Relaxed point defects in Lu6Nb3C8 (P1)

Each is one defect in a periodic cell, named by the atoms that it adds and removes. Nearby atoms may have rearranged, and its site needn't be the most stable one. Unless it was free, the lattice is the bulk crystal's, which may come from another functional.

One interstitial H atom (C8HLu6Nb3), relaxed in r2SCAN with the lattice free:
18
Lattice="5.8109 -0.0006 0.0019 -2.9004 5.0613 0.0011 5.6456 -0.1134 8.2417" pbc="T T T"
Lu 0.056 3.397 0.009
C 1.992 0.097 1.445
C 4.923 1.637 1.491
C 1.866 3.37 1.499
Nb 1.171 1.523 2.605
Nb 4.084 0.236 2.654
Lu 3.87 3.392 2.75
C 5.739 0.122 3.98
C 2.894 1.57 3.968
H 5.687 3.362 4.191
Lu 1.86 3.286 5.42
Lu 7.612 -0.016 5.475
Nb 4.684 1.515 5.648
C 9.636 0.036 6.726
C 6.539 1.615 6.733
C 3.803 3.19 6.714
Lu 8.59 1.63 8.198
Lu 2.81 4.94 8.187
